Relaxed structures from a DFT study of one triplet O2 molecule in amorphous SiO2 of ordinary density, built by bond switching

They can include metastable forms, forms that only their symmetry keeps from distorting, and reference structures, such as a clean host or a free molecule. Many lattices were held, and may come from another functional. Learned potentials proposed many of the starting structures, and made any amorphous part.

A cell of the film with one added O2 (74 O and 36 Si atoms, net moment 2 μB), relaxed in r2SCAN+rVV10:
110
Lattice="12.2998 -0.1893 0.2126 -0.1886 11.4573 0.0332 0.2144 0.0324 11.7593" pbc="T T T"
Si 1.775 5.149 0.366
O 5.395 11.357 0.364
O 9.316 4.688 0.49
O 2.447 6.606 0.563
O 6.71 9.048 0.627
O 8.158 -0.056 0.702
Si 9.77 -0.098 0.722
O 8.783 3.673 0.923
O 10 9.828 0.967
O 2.786 4.104 1.146
O 0.317 5.042 1.106
Si 6.109 7.598 1.065
Si 10.533 8.327 1.144
Si 6.607 10.609 1.099
O 4.603 7.795 1.605
Si 1.139 9.284 1.572
O 10.372 0.762 1.915
Si 3.153 7.177 1.914
O 11.982 8.394 1.862
O 9.557 7.523 2.135
O 1.193 10.805 2.148
O 7.004 6.999 2.271
O 2.202 8.388 2.411
O 6.258 10.661 2.673
O 11.299 3.015 2.776
Si 2.872 4.348 2.769
Si 12.25 4.304 2.81
O 3.276 5.924 2.963
Si 8.282 7.52 3.122
Si 10.934 1.504 3.208
O 1.358 4.086 3.299
Si 1.256 0.038 3.586
O 3.779 3.321 3.618
O 11.587 5.457 3.727
O 8.002 9.011 3.714
O 12.209 0.736 3.83
O 2.489 1.021 3.962
Si 6.848 10.095 4.066
O 9.757 1.507 4.285
O 8.538 6.536 4.362
O 0.998 10.25 4.641
Si 3.219 2.255 4.73
O 0.611 7.601 4.664
O 7.511 11.343 4.842
O 5.643 9.367 4.882
O 3.014 8.515 5.135
Si 8.516 1.209 5.24
Si 12.026 6.098 5.155
O 7.585 2.552 5.262
Si 1.416 8.843 5.304
O 4.489 1.699 5.587
O 2.196 3.021 5.731
O 0.59 5.211 5.794
Si 4.314 9.221 5.799
Si 9.084 6.3 5.862
O 10.682 6.531 5.948
O 8.81 4.745 6.216
O 3.769 10.688 6.175
Si 7.593 3.702 6.408
O 6.232 4.547 6.529
Si 1.122 3.897 6.556
Si 4.62 0.56 6.74
O 9.119 1.01 6.736
O 0.962 8.978 6.849
O 8.323 7.32 6.873
O 6.154 0.218 7.203
O 12.146 2.759 7.161
O 4.689 8.437 7.168
O 4.297 5.867 7.479
O 7.72 2.944 7.841
Si 5.367 4.741 7.883
O 7.665 9.671 7.932
O 3.736 0.976 8.028
O 1.804 4.357 7.96
Si 8.74 1.731 8.146
Si 4.023 7.31 8.131
O 4.659 3.364 8.249
Si 8.273 8.187 8.241
O 2.442 7.405 8.288
Si 1.269 8.491 8.348
Si 6.808 10.948 8.448
Si 11.616 2.241 8.603
O 11.946 0.67 8.8
O 10.033 2.417 8.803
O 9.741 8.128 8.896
O 8.032 0.588 9.042
Si 4.036 2.164 9.091
O 6.173 5.238 9.215
O 12.288 7.582 9.239
O 1.796 9.768 9.18
O 7.335 7.551 9.365
Si 1.597 3.803 9.465
O 4.727 7.394 9.592
O 5.753 10.574 9.622
O 2.651 2.612 9.777
O 12.377 3.064 9.783
Si 10.98 8.268 9.902
Si 6.142 6.681 9.965
O 11.278 9.836 9.969
Si 11.841 -0.1 10.216
O 5.113 1.609 10.165
Si 5.127 0.057 10.646
O 1.846 4.952 10.554
Si 1.948 10.461 10.624
O 0.981 0.138 10.754
O 3.406 11.075 10.776
O 10.647 0.517 11.121
O 10.761 7.694 11.411
O 6.317 6.607 11.567
O 1.754 9.349 11.771

A cell of the film with one added O2 (74 O and 36 Si atoms, net moment 2 μB), relaxed in r2SCAN+rVV10:
110
Lattice="12.2998 -0.1893 0.2126 -0.1886 11.4573 0.0332 0.2144 0.0324 11.7593" pbc="T T T"
O 6.959 3.023 0.39
Si 1.791 5.141 0.371
O 5.41 11.356 0.37
O 2.467 6.596 0.567
O 6.721 9.042 0.632
O 8.171 -0.069 0.69
Si 9.783 -0.098 0.727
O 10.029 9.833 0.98
O 2.8 4.093 1.15
O 0.334 5.035 1.112
Si 6.124 7.591 1.071
Si 6.621 10.603 1.101
Si 10.55 8.327 1.15
O 4.618 7.787 1.613
Si 1.156 9.273 1.574
O 10.354 0.772 1.928
Si 3.169 7.166 1.919
O 11.999 8.385 1.87
O 9.568 7.521 2.135
O 1.217 10.795 2.146
O 7.018 6.996 2.278
O 2.217 8.377 2.414
O 6.28 10.66 2.676
O 11.312 3.011 2.781
Si 2.888 4.337 2.772
Si 12.266 4.297 2.816
O 3.292 5.913 2.968
Si 8.297 7.517 3.128
Si 10.945 1.501 3.215
O 1.373 4.076 3.303
Si 1.273 0.029 3.582
O 3.794 3.31 3.622
O 11.604 5.449 3.734
O 8.018 9.008 3.721
O 12.224 0.725 3.816
O 2.503 1.012 3.966
Si 6.866 10.095 4.07
O 9.785 1.506 4.312
O 8.558 6.533 4.366
O 1.01 10.242 4.638
Si 3.233 2.246 4.734
O 0.631 7.592 4.668
O 7.53 11.343 4.846
O 5.659 9.369 4.886
O 3.031 8.512 5.135
Si 12.044 6.092 5.161
Si 8.534 1.206 5.254
O 7.605 2.551 5.272
Si 1.433 8.837 5.305
O 4.502 1.69 5.592
O 2.209 3.011 5.734
O 0.607 5.205 5.799
Si 4.331 9.216 5.803
Si 9.102 6.3 5.867
O 10.7 6.528 5.953
O 8.826 4.746 6.226
O 3.782 10.68 6.185
Si 7.609 3.701 6.419
O 6.248 4.545 6.538
Si 1.137 3.89 6.561
Si 4.633 0.554 6.747
O 9.126 1.003 6.752
O 0.978 8.975 6.85
O 8.342 7.322 6.875
O 6.168 0.215 7.21
O 12.159 2.755 7.166
O 4.706 8.428 7.169
O 4.308 5.859 7.486
O 7.734 2.945 7.852
Si 5.379 4.735 7.889
O 7.679 9.669 7.94
O 3.748 0.97 8.034
O 1.822 4.35 7.963
Si 4.036 7.305 8.136
Si 8.751 1.729 8.161
Si 8.287 8.185 8.245
O 4.675 3.355 8.252
O 2.455 7.405 8.293
Si 1.283 8.492 8.35
Si 6.82 10.945 8.456
Si 11.63 2.239 8.609
O 11.965 0.669 8.808
O 10.048 2.412 8.811
O 9.752 8.126 8.904
O 8.04 0.586 9.056
Si 4.048 2.158 9.096
O 6.181 5.232 9.225
O 12.301 7.585 9.242
O 1.807 9.77 9.181
O 7.346 7.543 9.364
Si 1.612 3.8 9.469
O 4.74 7.391 9.597
O 5.764 10.568 9.628
O 2.665 2.608 9.783
O 12.392 3.063 9.786
Si 10.994 8.27 9.907
Si 6.153 6.676 9.97
O 11.288 9.838 9.974
Si 11.857 -0.1 10.224
O 5.124 1.603 10.171
O 1.861 4.947 10.558
Si 1.961 10.454 10.629
Si 5.139 0.051 10.652
O 0.996 0.131 10.765
O 3.42 11.066 10.786
O 10.667 0.52 11.132
O 7.873 3.134 11.147
O 10.775 7.697 11.416
O 6.332 6.603 11.571
O 1.765 9.335 11.771

A cell of the film with one added O2 (74 O and 36 Si atoms, net moment 2 μB), relaxed in r2SCAN+rVV10:
110
Lattice="12.2998 -0.1893 0.2126 -0.1886 11.4573 0.0332 0.2144 0.0324 11.7593" pbc="T T T"
Si 1.818 5.099 0.405
O 5.465 11.314 0.402
O 2.498 6.553 0.599
O 8.222 -0.114 0.74
O 6.768 8.995 0.67
Si 9.645 11.305 0.805
O 10.068 9.775 1.017
Si 6.163 7.548 1.113
Si 6.67 10.556 1.138
O 2.827 4.05 1.182
O 0.362 4.997 1.15
Si 10.579 8.265 1.18
O 4.651 7.75 1.637
Si 1.181 9.219 1.611
Si 3.206 7.124 1.949
O 12.031 8.314 1.895
O 10.415 0.707 1.975
O 9.595 7.465 2.168
O 1.224 10.738 2.193
O 7.043 6.958 2.333
O 2.25 8.33 2.45
Si 0 4.445 2.642
O 6.316 10.607 2.712
O 11.356 2.961 2.818
Si 2.923 4.295 2.803
O 3.337 5.869 2.995
Si 8.332 7.472 3.171
Si 10.988 1.454 3.26
O 1.41 4.043 3.341
O 3.827 3.263 3.65
Si 1.115 11.435 3.662
O 11.635 5.404 3.776
O 8.062 8.965 3.763
O 12.261 0.682 3.881
O 2.54 0.962 3.994
Si 6.905 10.048 4.107
O 9.814 1.47 4.341
O 8.596 6.492 4.412
O 0.673 7.543 4.71
O 1.052 10.194 4.69
Si 3.266 2.199 4.762
O 5.699 9.325 4.926
O 7.564 11.301 4.877
Si 12.081 6.045 5.202
O 3.076 8.462 5.17
Si 8.569 1.162 5.286
O 7.638 2.505 5.316
Si 1.478 8.786 5.348
O 4.534 1.646 5.623
O 2.241 2.962 5.763
O 0.637 5.153 5.839
Si 4.37 9.173 5.84
Si 9.144 6.252 5.912
O 10.741 6.487 5.997
O 3.815 10.635 6.222
O 8.874 4.694 6.26
Si 7.655 3.655 6.461
Si 1.171 3.837 6.596
O 6.297 4.504 6.584
Si 4.663 0.512 6.781
O 9.165 0.947 6.781
O 8.384 7.265 6.928
O 1.035 8.918 6.896
O 6.198 0.174 7.242
O 12.198 2.694 7.201
O 4.746 8.388 7.208
O 4.355 5.82 7.537
O 7.79 2.897 7.894
Si 5.428 4.695 7.935
O 1.857 4.298 7.997
O 7.687 9.612 7.963
O 3.782 0.934 8.069
Si 8.792 1.667 8.192
Si 4.091 7.268 8.185
O 4.723 3.315 8.294
Si 8.333 8.149 8.285
O 2.511 7.365 8.365
Si 1.333 8.448 8.401
Si 6.845 10.895 8.485
Si 11.676 2.172 8.644
O 12.02 0.605 8.85
O 10.093 2.328 8.852
O 9.808 8.162 8.92
O 8.073 0.528 9.084
Si 4.09 2.118 9.134
O 0.045 7.73 9.07
O 1.851 9.735 9.225
O 6.238 5.191 9.264
O 10.012 5.244 9.447
O 7.433 7.489 9.429
Si 1.647 3.753 9.505
O 0.131 3.193 9.609
O 4.816 7.36 9.635
O 5.792 10.52 9.659
O 2.711 2.572 9.825
Si 11.039 8.231 9.945
Si 6.221 6.633 10.015
O 11.372 9.787 10.063
O 5.165 1.558 10.207
Si 11.916 -0.141 10.279
O 9.282 4.876 10.358
O 1.882 4.905 10.593
Si 5.183 0.007 10.691
Si 2.005 10.416 10.675
O 1.057 0.111 10.812
O 3.467 11.018 10.84
O 10.718 0.475 11.179
O 10.791 7.637 11.443
O 6.383 6.554 11.618
O 1.795 9.295 11.811

A cell of the film with one added O2 (74 O and 36 Si atoms, net moment 2 μB), relaxed in r2SCAN+rVV10:
110
Lattice="12.2998 -0.1893 0.2126 -0.1886 11.4573 0.0332 0.2144 0.0324 11.7593" pbc="T T T"
O 1.518 9.349 0.062
O 5.602 -0.086 0.302
Si 1.749 5.202 0.379
O 2.387 6.672 0.589
O 6.71 9.058 0.62
O 8.182 -0.063 0.719
Si 9.797 -0.076 0.695
O 2.279 1.549 0.848
O 1.14 1.997 0.856
O 10.068 9.869 0.992
O 0.292 5.056 1.112
Si 6.079 7.617 1.05
Si 10.518 8.338 1.143
Si 6.613 10.619 1.09
O 2.809 4.208 1.157
O 4.575 7.838 1.589
Si 1.095 9.285 1.611
O 10.429 0.852 1.822
Si 3.129 7.226 1.931
O 11.967 8.334 1.866
O 9.505 7.556 2.113
O 1.082 10.792 2.212
O 6.962 7.002 2.257
O 2.189 8.433 2.453
O 6.232 10.671 2.658
O 11.258 3.068 2.841
Si 12.231 4.338 2.825
Si 2.867 4.409 2.783
O 3.268 5.983 2.992
Si 8.238 7.529 3.109
Si 10.896 1.535 3.185
O 1.349 4.131 3.298
Si 1.188 0.07 3.63
O 3.759 3.354 3.617
O 11.575 5.503 3.73
O 7.947 9.011 3.717
O 12.142 0.768 3.866
O 2.427 1.066 3.962
Si 6.79 10.093 4.06
O 9.652 1.464 4.183
O 8.515 6.541 4.34
Si 3.183 2.29 4.724
O 0.544 7.666 4.666
O 0.955 10.315 4.721
O 5.575 9.363 4.861
O 7.437 11.334 4.86
Si 8.462 1.204 5.206
O 7.541 2.553 5.236
Si 11.995 6.141 5.162
O 2.946 8.536 5.163
Si 1.355 8.884 5.34
O 4.449 1.714 5.577
O 2.181 3.074 5.732
O 0.581 5.271 5.801
Si 9.048 6.302 5.845
Si 4.262 9.231 5.802
O 10.643 6.548 5.955
O 8.791 4.74 6.179
O 3.736 10.704 6.177
Si 7.571 3.702 6.381
O 6.217 4.554 6.51
Si 1.107 3.95 6.558
Si 4.585 0.58 6.732
O 9.113 1.036 6.687
O 8.268 7.307 6.856
O 0.886 8.986 6.883
O 12.13 2.809 7.149
O 6.121 0.243 7.192
O 4.636 8.44 7.168
O 4.28 5.857 7.438
O 7.708 2.949 7.815
Si 5.353 4.744 7.862
O 7.65 9.685 7.884
O 3.698 0.992 8.021
O 1.785 4.393 7.969
Si 8.735 1.74 8.108
Si 3.964 7.287 8.1
O 4.658 3.362 8.236
O 2.375 7.332 8.211
Si 8.218 8.189 8.215
Si 1.22 8.431 8.351
Si 6.794 10.96 8.416
Si 11.608 2.261 8.583
O 11.94 0.686 8.745
O 10.023 2.425 8.775
O 9.673 8.088 8.896
O 8.03 0.592 9
Si 4.015 2.176 9.084
O 6.146 5.256 9.197
O 12.235 7.528 9.242
O 1.816 9.653 9.212
O 7.234 7.603 9.327
Si 1.577 3.833 9.472
O 4.636 7.367 9.578
O 5.755 10.578 9.599
O 2.643 2.649 9.777
O 12.365 3.068 9.776
Si 6.075 6.699 9.944
Si 10.931 8.254 9.875
O 11.253 9.821 9.858
Si 11.827 -0.123 10.138
O 5.082 1.605 10.158
Si 5.122 0.05 10.626
O 1.82 4.979 10.569
Si 1.947 10.419 10.616
O 0.971 0.091 10.663
O 3.41 11.033 10.752
O 10.636 0.483 11.054
O 10.716 7.73 11.401
O 6.268 6.636 11.545

A cell of the film with one added O2 (74 O and 36 Si atoms, net moment 2 μB), relaxed in r2SCAN+rVV10:
110
Lattice="11.4736 -0.0579 0.1384 -0.0578 11.8644 0.1829 0.1383 0.1832 11.6445" pbc="T T T"
O 1.816 5.238 0.104
O 4.306 7.299 0.317
O 5.994 10.323 0.284
O 9.343 9.677 0.511
Si 4.938 3.144 0.727
O 6.52 2.856 0.788
O 9.521 4.346 0.758
Si 0.622 1.042 0.889
O 11.336 2.398 0.922
O 11.005 11.622 0.984
O 8.816 1.813 1.075
O 1.405 5.128 1.253
O 4.756 4.617 1.384
Si 9.927 2.945 1.474
O 4.118 2.038 1.594
O 2.144 8.286 1.585
Si 3.701 7.869 1.687
Si 10.222 10.382 1.658
Si 5.703 10.214 1.865
O 4.493 9.197 2.129
O 11.261 9.28 2.213
O 1.279 0.83 2.33
O 5.371 11.691 2.39
Si 1.191 8.929 2.731
O 6.955 9.639 2.694
Si 4.622 1.072 2.804
Si 4.856 5.407 2.806
O 3.857 6.67 2.772
O 9.247 10.871 2.87
O 10.136 3.205 3.04
O 6.347 5.995 3.183
O 1.903 10.248 3.344
O 3.407 0.536 3.723
O 5.636 1.937 3.705
O 8.91 5.418 3.721
Si 8.158 9.974 3.69
Si 1.859 11.823 3.708
O 1.003 7.794 3.86
O 4.465 4.342 3.981
Si 10.106 4.395 4.118
O 8.889 8.586 4.141
O 11.466 5.276 4.205
Si 7.412 5.479 4.3
Si 5.506 3.261 4.615
O 6.959 3.964 4.672
O 1.039 0.17 4.86
Si 0.405 6.687 4.856
O 7.634 10.649 5.091
O 10.819 9.917 5.278
O 9.847 3.645 5.517
Si 9.805 8.657 5.487
O 9.996 0.539 5.663
O 7.468 6.299 5.712
O 10.563 7.265 5.724
O 1.444 6.341 6.026
Si 11.189 11.351 5.956
O 5.05 2.797 6.086
O 7.437 1.757 6.358
Si 8.847 1.015 6.729
O 8.846 9.01 6.75
Si 7.76 10.207 6.676
O 5.335 0.285 6.83
Si 5.928 1.774 6.981
Si 9.793 3.64 7.122
Si 7.48 5.772 7.253
O 3.659 6.33 7.337
O 6.352 9.779 7.335
O 0.12 11.069 7.337
Si 2.078 6.652 7.465
O 8.603 4.644 7.559
O 6.022 5.155 7.566
O 8.307 11.471 7.554
O 9.551 2.126 7.675
O 11.24 4.083 7.661
O 3.793 10.184 7.741
O 1.973 8.222 7.845
Si 5.252 10.829 7.932
Si 4.605 5.429 8.271
O 7.732 6.991 8.266
O 5.754 2.214 8.546
O 3.864 4.029 8.504
O 1.384 5.786 8.657
Si 2.833 9.302 8.69
Si 0.411 11.107 8.919
Si 0.388 4.542 8.959
O 0.666 0.802 9.1
O 3.213 1.641 9.2
Si 4.402 2.736 9.297
O 1.745 10.291 9.358
O 5.603 11.228 9.472
O 1.174 3.307 9.648
O 4.79 6.136 9.713
O 3.845 8.605 9.746
Si 1.716 1.787 9.816
Si 7.863 7.283 9.847
O 10.648 10.402 9.842
O 10.592 4.925 10.007
O 9.11 8.27 10.097
O 8.053 10.634 10.115
O 6.471 7.975 10.349
Si 4.892 7.577 10.429
O 8.458 3.278 10.479
Si 9.348 9.797 10.548
O 8.184 5.901 10.635
Si 6.71 11.313 10.655
O 4.634 3.189 10.828
Si 9.225 4.685 10.839
O 7.158 0.963 10.914
O 1.86 1.307 11.36
Si 7.802 2.271 11.596

A cell of the film with one added O2 (74 O and 36 Si atoms, net moment 2 μB), relaxed in r2SCAN+rVV10:
110
Lattice="11.4736 -0.0579 0.1384 -0.0578 11.8644 0.1829 0.1383 0.1832 11.6445" pbc="T T T"
O 4.293 7.291 0.298
O 5.999 10.33 0.274
O 9.35 9.673 0.503
Si 4.947 3.147 0.725
O 6.527 2.848 0.794
O 9.516 4.346 0.773
Si 0.62 1.044 0.884
O 11.342 2.407 0.93
O 10.996 11.63 0.979
O 8.824 1.808 1.071
O 4.773 4.624 1.376
Si 9.929 2.942 1.48
O 4.118 2.047 1.592
O 2.138 8.272 1.579
Si 3.697 7.864 1.672
Si 10.222 10.385 1.652
Si 5.697 10.217 1.852
O 4.488 9.197 2.102
O 11.265 9.291 2.213
O 1.282 0.821 2.322
O 5.358 11.692 2.378
Si 1.195 8.927 2.726
O 6.944 9.643 2.689
Si 4.619 1.077 2.798
Si 4.871 5.414 2.798
O 3.868 6.673 2.763
O 9.241 10.87 2.861
O 10.134 3.195 3.049
O 6.36 6.003 3.178
O 1.923 10.241 3.33
O 3.406 0.542 3.722
O 5.639 1.934 3.701
O 8.924 5.421 3.714
Si 8.152 9.974 3.681
Si 1.864 11.815 3.697
O 1.005 7.8 3.862
O 4.481 4.347 3.971
Si 10.117 4.395 4.115
O 8.88 8.584 4.13
O 11.478 5.277 4.186
Si 7.426 5.48 4.291
Si 5.52 3.263 4.603
O 6.974 3.962 4.653
O 1.038 0.147 4.845
Si 0.404 6.686 4.849
O 7.633 10.65 5.084
O 10.81 9.909 5.276
O 1.947 3.048 5.432
O 9.864 3.659 5.522
Si 9.794 8.648 5.477
O 10.003 0.539 5.652
O 7.481 6.295 5.706
O 10.552 7.255 5.708
Si 11.188 11.342 5.948
O 1.429 6.339 6.029
O 5.067 2.808 6.079
O 7.447 1.758 6.353
O 1.972 2.45 6.5
Si 8.856 1.012 6.722
O 8.835 9 6.739
Si 7.759 10.206 6.668
O 5.339 0.294 6.82
Si 5.938 1.78 6.974
Si 9.793 3.642 7.126
Si 7.48 5.768 7.247
O 3.652 6.324 7.322
O 6.349 9.784 7.327
O 0.122 11.068 7.33
O 6.017 5.159 7.544
Si 2.073 6.654 7.463
O 8.315 11.467 7.543
O 8.59 4.631 7.56
O 9.563 2.122 7.668
O 11.226 4.102 7.679
O 3.791 10.199 7.731
O 1.978 8.225 7.838
Si 5.252 10.839 7.923
Si 4.604 5.43 8.255
O 7.732 6.983 8.266
O 5.763 2.22 8.54
O 3.869 4.029 8.499
O 1.387 5.793 8.664
Si 2.837 9.31 8.68
Si 0.416 11.114 8.911
Si 0.389 4.551 8.972
O 0.676 0.811 9.084
O 3.225 1.643 9.209
Si 4.412 2.739 9.294
O 1.748 10.294 9.352
O 5.608 11.237 9.463
O 1.184 3.316 9.653
O 4.797 6.144 9.693
O 3.856 8.615 9.73
Si 1.722 1.792 9.812
Si 7.867 7.285 9.845
O 10.653 10.414 9.837
O 10.603 4.933 10.031
O 9.114 8.276 10.082
O 8.057 10.639 10.107
O 6.476 7.977 10.348
Si 4.896 7.581 10.416
O 8.465 3.286 10.483
Si 9.353 9.802 10.54
O 8.192 5.909 10.643
Si 6.715 11.319 10.645
O 4.652 3.197 10.824
O 7.166 0.968 10.904
Si 9.23 4.692 10.853
O 1.855 1.306 11.354
Si 7.81 2.272 11.595

A cell of the film with one added O2 (74 O and 36 Si atoms, net moment 2 μB), relaxed in r2SCAN+rVV10:
110
Lattice="11.4736 -0.0579 0.1384 -0.0578 11.8644 0.1829 0.1383 0.1832 11.6445" pbc="T T T"
O 11.41 6.825 0.278
O 4.293 7.283 0.31
O 5.994 10.326 0.283
O 9.375 9.652 0.508
Si 4.946 3.139 0.722
O 9.526 4.341 0.742
O 6.53 2.86 0.792
Si 0.627 1.039 0.882
O 11.351 2.403 0.931
O 10.999 11.632 0.965
O 8.828 1.809 1.056
O 4.755 4.612 1.378
Si 9.934 2.943 1.463
O 4.129 2.028 1.585
O 2.157 8.297 1.599
Si 3.707 7.858 1.687
Si 10.236 10.388 1.653
Si 5.711 10.208 1.864
O 4.515 9.176 2.127
O 11.289 9.312 2.228
O 1.286 0.803 2.319
O 5.365 11.677 2.4
Si 1.211 8.939 2.749
O 6.969 9.638 2.687
Si 4.63 1.071 2.803
Si 4.858 5.399 2.801
O 3.854 6.658 2.771
O 9.253 10.876 2.859
O 10.128 3.208 3.031
O 6.347 5.991 3.176
O 1.937 10.244 3.374
O 3.412 0.557 3.73
O 5.653 1.935 3.696
O 8.912 5.424 3.713
Si 8.17 9.976 3.683
Si 1.871 11.825 3.713
O 1.009 7.797 3.865
O 4.471 4.332 3.975
Si 10.107 4.398 4.107
O 8.903 8.589 4.133
O 11.469 5.279 4.191
Si 7.414 5.48 4.294
Si 5.516 3.256 4.609
O 6.964 3.966 4.672
O 1.041 0.181 4.857
Si 0.409 6.684 4.853
O 7.644 10.648 5.086
O 10.829 9.919 5.275
O 9.85 3.648 5.507
Si 9.814 8.657 5.481
O 9.998 0.539 5.658
O 7.47 6.303 5.704
O 10.566 7.262 5.72
O 1.443 6.334 6.025
Si 11.194 11.354 5.951
O 5.053 2.788 6.078
O 7.438 1.75 6.349
Si 8.849 1.013 6.725
O 8.854 9.008 6.743
Si 7.768 10.205 6.671
O 5.338 0.277 6.825
Si 5.93 1.766 6.973
Si 9.798 3.641 7.111
Si 7.482 5.773 7.244
O 3.66 6.327 7.332
O 6.36 9.773 7.327
O 0.128 11.073 7.331
Si 2.078 6.648 7.463
O 11.252 4.071 7.646
O 8.614 4.653 7.55
O 6.026 5.149 7.552
O 8.311 11.468 7.551
O 9.549 2.129 7.667
O 3.801 10.173 7.737
O 1.972 8.217 7.846
Si 5.259 10.821 7.927
Si 4.611 5.426 8.261
O 7.72 6.993 8.261
O 5.76 2.209 8.538
O 3.872 4.026 8.499
O 1.386 5.78 8.655
Si 2.834 9.299 8.687
Si 0.39 4.533 8.947
Si 0.417 11.112 8.912
O 0.671 0.808 9.092
O 3.219 1.641 9.196
Si 4.411 2.733 9.291
O 1.752 10.297 9.349
O 5.612 11.22 9.467
O 1.183 3.31 9.651
O 4.801 6.136 9.702
O 3.843 8.602 9.746
Si 1.723 1.788 9.812
Si 7.86 7.288 9.84
O 10.651 10.411 9.831
O 10.584 4.911 9.981
O 9.104 8.28 10.078
O 8.066 10.649 10.131
Si 4.892 7.573 10.426
O 6.47 7.977 10.353
O 8.448 3.281 10.467
Si 9.359 9.799 10.546
O 8.191 5.908 10.629
Si 6.712 11.316 10.655
O 4.649 3.185 10.822
Si 9.224 4.684 10.826
O 7.146 0.97 10.912
O 0.48 7.843 10.929
O 1.866 1.305 11.354
Si 7.803 2.274 11.589

A cell of the film with one added O2 (74 O and 36 Si atoms, net moment 2 μB), relaxed in r2SCAN+rVV10:
110
Lattice="11.4736 -0.0579 0.1384 -0.0578 11.8644 0.1829 0.1383 0.1832 11.6445" pbc="T T T"
O 4.29 7.283 0.302
O 6.006 10.322 0.287
O 9.342 9.686 0.506
Si 4.948 3.135 0.724
O 6.531 2.853 0.786
O 9.526 4.352 0.752
Si 0.624 1.05 0.893
O 11.347 2.411 0.924
O 11.001 11.632 1.003
O 8.829 1.817 1.073
O 4.762 4.607 1.379
Si 9.935 2.954 1.472
O 4.132 2.023 1.587
O 2.135 8.279 1.58
Si 3.69 7.856 1.673
Si 10.216 10.386 1.662
Si 5.703 10.2 1.864
O 4.489 9.183 2.107
O 11.254 9.28 2.213
O 1.287 0.849 2.334
O 5.374 11.673 2.401
Si 1.189 8.934 2.725
O 6.946 9.615 2.7
Si 4.63 1.064 2.804
Si 4.857 5.402 2.798
O 3.847 6.656 2.755
O 9.232 10.863 2.872
O 10.139 3.216 3.038
O 6.345 5.996 3.178
O 1.903 10.259 3.32
O 3.414 0.535 3.725
O 5.645 1.933 3.701
O 8.911 5.43 3.714
Si 8.148 9.962 3.694
Si 1.864 11.829 3.703
O 1.008 7.811 3.866
O 4.469 4.337 3.975
Si 10.11 4.41 4.111
O 8.887 8.579 4.147
O 11.47 5.293 4.189
Si 7.413 5.483 4.293
Si 5.513 3.259 4.608
O 6.964 3.965 4.662
O 1.045 0.165 4.857
Si 0.41 6.696 4.853
O 5.081 8.217 5.117
O 7.624 10.639 5.095
O 3.928 8.626 5.166
O 10.815 9.919 5.276
O 9.857 3.663 5.513
Si 9.804 8.657 5.49
O 10.002 0.544 5.654
O 7.472 6.298 5.708
O 10.568 7.268 5.728
O 1.448 6.34 6.021
Si 11.191 11.352 5.951
O 5.056 2.797 6.08
O 7.443 1.762 6.35
Si 8.853 1.02 6.721
Si 7.76 10.207 6.682
O 5.347 0.287 6.828
O 8.848 9.011 6.754
Si 5.936 1.777 6.975
Si 9.803 3.648 7.117
Si 7.485 5.773 7.249
O 3.665 6.319 7.324
O 0.12 11.07 7.334
O 6.359 9.785 7.359
Si 2.086 6.651 7.459
O 8.314 11.476 7.547
O 8.616 4.654 7.56
O 6.031 5.145 7.556
O 9.557 2.132 7.665
O 11.252 4.08 7.658
O 3.796 10.203 7.75
O 1.989 8.221 7.837
Si 5.257 10.84 7.943
Si 4.613 5.423 8.259
O 7.723 6.995 8.263
O 5.762 2.215 8.541
O 3.87 4.025 8.501
O 1.392 5.788 8.654
Si 2.838 9.306 8.686
Si 0.413 11.11 8.915
Si 0.396 4.543 8.957
O 0.672 0.805 9.093
O 3.218 1.639 9.202
Si 4.409 2.733 9.294
O 1.742 10.286 9.355
O 5.601 11.243 9.482
O 1.186 3.312 9.653
O 4.801 6.138 9.697
O 3.854 8.609 9.738
Si 1.72 1.788 9.816
Si 7.865 7.285 9.844
O 10.649 10.41 9.839
O 10.598 4.925 10.001
O 9.113 8.271 10.094
O 8.051 10.629 10.104
Si 4.896 7.574 10.421
O 6.475 7.974 10.356
O 8.468 3.277 10.476
Si 9.35 9.799 10.544
O 8.189 5.9 10.626
Si 6.717 11.315 10.658
O 4.646 3.184 10.825
Si 9.232 4.687 10.833
O 7.175 0.961 10.917
O 1.857 1.302 11.358
Si 7.815 2.272 11.595
